Relaxed structures from a DFT study of these cases:
- a (111) superlattice of rock-salt MgO and BeO; 4 and 2 cation planes in turn, stress-free
- wurtzite BeO; stress-free

They can include metastable forms, forms that only their symmetry keeps from distorting, and reference structures, such as a clean host or a free molecule. Many lattices were held, and may come from another functional. Learned potentials proposed many of the starting structures, and made any amorphous part.

A crystal, started in the rock salt structure (BeMg2O3), loosely relaxed in PBEsol with the lattice free:
{"group": "Pm", "cell": {"a": 5.227, "b": 2.912, "c": 13.92, "beta": 92.58}, "sites": [["Be", "1a", 0.4829, 0, 0.1771], ["Be", "1a", 0.9794, 0, 0.1797], ["Be", "1b", 0.2477, 0.5, 0.3071], ["Be", "1b", 0.7447, 0.5, 0.3202], ["Mg", "1a", 0.1512, 0, 0.8351], ["Mg", "1a", 0.4559, 0, 0.4813], ["Mg", "1a", 0.4935, 0, 0.0012], ["Mg", "1a", 0.8059, 0, 0.6593], ["Mg", "1b", 0.3057, 0.5, 0.6592], ["Mg", "1b", 0.6608, 0.5, 0.8339], ["Mg", "1b", 0.9578, 0.5, 0.4864], ["Mg", "1b", 0.9995, 0.5, 0.0233], ["O", "1a", 0.1255, 0, 0.5767], ["O", "1a", 0.2174, 0, 0.1044], ["O", "1a", 0.4805, 0, 0.7498], ["O", "1a", 0.7291, 0, 0.1116], ["O", "1a", 0.7633, 0, 0.3887], ["O", "1a", 0.8324, 0, 0.9256], ["O", "1b", 0.2698, 0.5, 0.4129], ["O", "1b", 0.3302, 0.5, 0.9247], ["O", "1b", 0.4893, 0.5, 0.2446], ["O", "1b", 0.6333, 0.5, 0.5728], ["O", "1b", 0.9795, 0.5, 0.7503], ["O", "1b", 0.9893, 0.5, 0.2461]]}

A crystal, started in the rock salt structure (8 Be, 16 Mg and 24 O atoms), relaxed in PBEsol with the lattice free:
48
Lattice="4.2486 -0.0942 -4.2125 4.419 -4.0335 0.0761 -8.331 -7.4075 -8.4473" pbc="T T T"
O -2.124 -5.776 -10.371
Mg 0.208 -9.858 -10.257
O -4.182 -7.937 -10.296
Mg -2.051 -7.838 -10.289
O 0.062 -7.807 -10.345
O -1.982 -9.945 -10.249
O 2.182 -7.629 -8.287
O -4.272 -5.743 -8.277
Mg -2.085 -5.637 -8.267
O 0.038 -5.595 -8.312
O -4.096 -9.907 -8.152
O -6.316 -7.881 -8.181
Mg -4.126 -7.795 -8.189
O -2.039 -7.746 -8.227
Mg 0.109 -7.669 -8.241
Mg -1.966 -9.808 -8.145
Be 2.615 -3.718 -6.69
O -0.209 -3.492 -6.371
O 0.123 -7.565 -6.168
Mg 2.244 -7.511 -6.203
Mg -4.225 -5.605 -6.173
O -2.151 -5.565 -6.219
Mg 0.076 -5.439 -6.192
O 2.167 -5.314 -6.16
Mg -1.999 -7.607 -6.122
O 2.144 -2.562 -5.61
Be 0.57 -2.553 -5.539
O 6.471 -3.951 -5.078
Be 4.847 -3.975 -5.036
Be 2.7 -5.687 -4.546
O 4.359 -5.539 -4.476
O -0.124 -5.462 -4.227
Mg -2.089 -5.447 -4.135
O -2.166 -3.25 -4.092
Mg 0.162 -7.409 -4.048
Be 2.698 -2.97 -4.029
O 4.335 -2.814 -3.951
Mg 4.031 -0.707 -3.984
Mg 6.387 -2.533 -3.778
O 2.229 -4.531 -3.466
Be 0.655 -4.522 -3.395
Be 0.513 -1.911 -2.968
O 2.137 -1.887 -3.01
O 0.025 -3.475 -2.408
Be 2.784 -4.939 -1.884
O 4.42 -4.783 -1.807
Mg 4.116 -2.676 -1.84
Mg 2.054 -0.47 -1.71

A crystal, started in the rock salt structure (8 Be, 16 Mg and 24 O atoms), relaxed in r2SCAN+rVV10 with the lattice free:
48
Lattice="4.2454 -0.0716 -4.1865 4.3805 -4.0187 0.0615 -8.2916 -7.4448 -8.3211" pbc="T T T"
O 0.069 -7.775 -10.269
O -2.1 -5.751 -10.29
O -1.971 -9.905 -10.186
Mg 0.205 -9.813 -10.195
O -4.153 -7.886 -10.241
Mg -2.029 -7.802 -10.217
O -2.033 -7.725 -8.166
Mg 0.105 -7.651 -8.171
O 2.167 -7.616 -8.212
O -4.244 -5.729 -8.206
Mg -2.07 -5.629 -8.19
O 0.038 -5.592 -8.231
O -4.086 -9.86 -8.117
Mg -1.962 -9.776 -8.093
O -6.284 -7.859 -8.123
Mg -4.108 -7.768 -8.132
Be 2.611 -3.74 -6.59
O -0.202 -3.513 -6.284
Mg -2.003 -7.602 -6.066
O 0.106 -7.565 -6.107
Mg 2.22 -7.512 -6.133
Mg -4.208 -5.606 -6.109
O -2.145 -5.571 -6.15
Mg 0.067 -5.453 -6.117
O 2.15 -5.338 -6.083
Be 0.573 -2.585 -5.452
O 2.139 -2.585 -5.521
Be 4.833 -4.021 -4.917
O 6.45 -4.034 -4.906
Be 2.678 -5.714 -4.466
O 4.332 -5.579 -4.387
O -0.134 -5.486 -4.16
Mg -2.093 -5.467 -4.071
Mg 0.135 -7.427 -3.993
O -2.163 -3.293 -4.02
Be 2.689 -2.974 -3.956
Mg 4.053 -0.626 -4.004
O 4.321 -2.789 -3.92
Mg 6.366 -2.444 -3.841
O 2.207 -4.559 -3.397
Be 0.64 -4.558 -3.328
Be 0.52 -1.975 -2.855
O 2.137 -1.989 -2.844
O 0.019 -3.534 -2.325
Mg 4.12 -2.6 -1.88
Be 2.757 -4.948 -1.832
O 4.389 -4.762 -1.796
Mg 2.053 -0.399 -1.779

A crystal, started in the rock salt structure (8 Be, 16 Mg and 24 O atoms), relaxed in LDA with the lattice free:
48
Lattice="4.1983 -0.0967 -4.1667 4.3666 -3.9901 0.0718 -8.2323 -7.3354 -8.3613" pbc="T T T"
O -2.101 -5.721 -10.261
Mg 0.202 -9.76 -10.152
O -4.133 -7.857 -10.187
Mg -2.03 -7.762 -10.183
O 0.061 -7.73 -10.237
O -1.959 -9.842 -10.141
Mg 0.103 -7.594 -8.159
O 2.156 -7.553 -8.203
O -4.222 -5.686 -8.189
Mg -2.065 -5.585 -8.182
O 0.034 -5.543 -8.227
O -4.049 -9.804 -8.068
Mg -1.946 -9.708 -8.064
O -6.242 -7.798 -8.094
Mg -4.08 -7.717 -8.105
O -2.016 -7.668 -8.142
Be 2.584 -3.688 -6.624
O -0.207 -3.462 -6.306
O -2.127 -5.51 -6.155
Mg -1.981 -7.531 -6.062
O 0.118 -7.489 -6.107
Mg 2.213 -7.436 -6.141
Mg -4.18 -5.551 -6.111
Mg 0.067 -5.391 -6.133
O 2.141 -5.266 -6.101
O 2.125 -2.541 -5.553
Be 0.566 -2.531 -5.482
Be 4.795 -3.937 -4.985
O 6.406 -3.913 -5.026
Be 2.669 -5.634 -4.505
O 4.312 -5.483 -4.431
O -0.123 -5.409 -4.186
Mg -2.07 -5.392 -4.094
O -2.142 -3.223 -4.053
Mg 0.152 -7.338 -4.014
Be 2.674 -2.944 -3.99
O 4.292 -2.786 -3.91
Mg 3.978 -0.7 -3.939
Mg 6.311 -2.506 -3.737
Be 0.65 -4.478 -3.362
O 2.209 -4.487 -3.433
O 2.123 -1.869 -2.978
Be 0.513 -1.893 -2.937
O 0.029 -3.44 -2.384
Be 2.758 -4.891 -1.871
O 4.376 -4.733 -1.791
Mg 4.062 -2.647 -1.82
Mg 2.029 -0.463 -1.689
